Relaxed structures: Fd-3m C(111) on P63mc ZnS(0001)A [4H polytype]

9 cells of C(111) on 4 of ZnS(0001)A, with [1-10] along [11-20]; the film is strained by +0.6% and +0.6% in the plane and +0.1% along its normal. The learned potential PET-MAD placed the film on the substrate, for up to three pairs of terminations. DFT then relaxed up to 6 Å on each side of the interface, with the rest of the substrate held and the rest of the film rigid, and the same atoms of each slab alone.

The strained slab of Fd-3m C(111) alone (C126H9), relaxed in r2SCAN+rVV10:
135
Lattice="7.5918 0 0 -3.7959 6.5747 0 0 0 28" pbc="T T F"
C -0.513 1.758 7.186
C 2.019 1.758 7.186
C 4.548 1.759 7.186
C -1.778 3.95 7.186
C 3.283 3.95 7.186
C 0.753 3.95 7.186
C -3.043 6.142 7.186
C -0.513 6.142 7.186
C 2.018 6.142 7.187
C 0.753 1.029 7.452
C 3.284 1.028 7.453
C 5.814 1.028 7.453
C -0.512 3.22 7.453
C 2.018 3.219 7.453
C 4.549 3.22 7.452
C -1.778 5.411 7.453
C 0.752 5.411 7.452
C 3.284 5.411 7.453
C 0.751 1.028 9.137
C 3.282 1.03 9.137
C 5.811 1.029 9.137
C -0.513 3.221 9.137
C 2.015 3.221 9.137
C 4.547 3.219 9.137
C -1.781 5.412 9.137
C 0.751 5.411 9.137
C 3.283 5.413 9.137
C 2.017 0.299 9.62
C 4.546 0.297 9.62
C 7.077 0.299 9.621
C 0.751 2.488 9.62
C 3.281 2.491 9.62
C 5.814 2.49 9.62
C -0.515 4.683 9.62
C 2.018 4.682 9.62
C 4.547 4.68 9.62
C 2.016 0.298 11.176
C 4.547 0.298 11.176
C 7.077 0.298 11.176
C 0.751 2.49 11.176
C 3.281 2.49 11.176
C 5.812 2.49 11.176
C -0.515 4.681 11.176
C 2.016 4.681 11.176
C 4.547 4.681 11.176
C -0.515 1.759 11.69
C 2.016 1.759 11.69
C 4.547 1.759 11.69
C -1.78 3.951 11.69
C 0.751 3.951 11.69
C 3.281 3.951 11.69
C -3.045 6.142 11.69
C -0.515 6.142 11.69
C 2.016 6.142 11.69
C -0.515 1.759 13.232
C 2.016 1.759 13.232
C 4.547 1.759 13.232
C -1.78 3.951 13.232
C 0.751 3.951 13.232
C 3.281 3.951 13.232
C -3.045 6.142 13.232
C -0.515 6.142 13.232
C 2.016 6.142 13.232
C 0.751 1.029 13.746
C 3.281 1.029 13.746
C 5.812 1.029 13.746
C -0.515 3.22 13.746
C 2.016 3.22 13.746
C 4.547 3.22 13.746
C -1.78 5.412 13.746
C 0.751 5.412 13.746
C 3.281 5.412 13.746
C 0.751 1.029 15.289
C 3.281 1.029 15.289
C 5.812 1.029 15.289
C -0.515 3.22 15.289
C 2.016 3.22 15.289
C 4.547 3.22 15.289
C -1.78 5.412 15.289
C 0.751 5.412 15.289
C 3.281 5.412 15.289
C 2.016 0.298 15.803
C 4.547 0.298 15.803
C 7.077 0.298 15.803
C 0.751 2.49 15.803
C 3.281 2.49 15.803
C 5.812 2.49 15.803
C -0.515 4.681 15.803
C 2.016 4.681 15.803
C 4.547 4.681 15.803
C 2.016 0.298 17.339
C 4.547 0.298 17.339
C 7.077 0.298 17.339
C 0.751 2.49 17.339
C 3.281 2.49 17.339
C 5.812 2.49 17.339
C -0.515 4.681 17.339
C 2.016 4.681 17.339
C 4.546 4.681 17.339
C -0.515 1.759 17.851
C 2.016 1.759 17.851
C 4.547 1.759 17.851
C -1.78 3.951 17.851
C 0.751 3.951 17.851
C 3.281 3.951 17.851
C -3.045 6.142 17.851
C -0.515 6.142 17.851
C 2.016 6.142 17.851
C -0.514 1.759 19.392
C 2.016 1.759 19.392
C 4.547 1.759 19.392
C -1.78 3.951 19.392
C 0.751 3.951 19.392
C 3.282 3.951 19.392
C -3.045 6.142 19.392
C -0.514 6.142 19.392
C 2.016 6.142 19.392
C 0.751 1.029 19.876
C 3.281 1.029 19.876
C 5.812 1.029 19.876
C -0.515 3.22 19.876
C 2.016 3.22 19.876
C 4.547 3.22 19.876
C -1.78 5.412 19.876
C 0.751 5.412 19.876
C 3.281 5.412 19.876
H 0.752 1.029 20.975
H 3.283 1.029 20.975
H 5.813 1.029 20.975
H -0.513 3.22 20.975
H 2.017 3.22 20.975
H 4.548 3.22 20.975
H -1.778 5.412 20.975
H 0.752 5.412 20.975
H 3.283 5.412 20.975
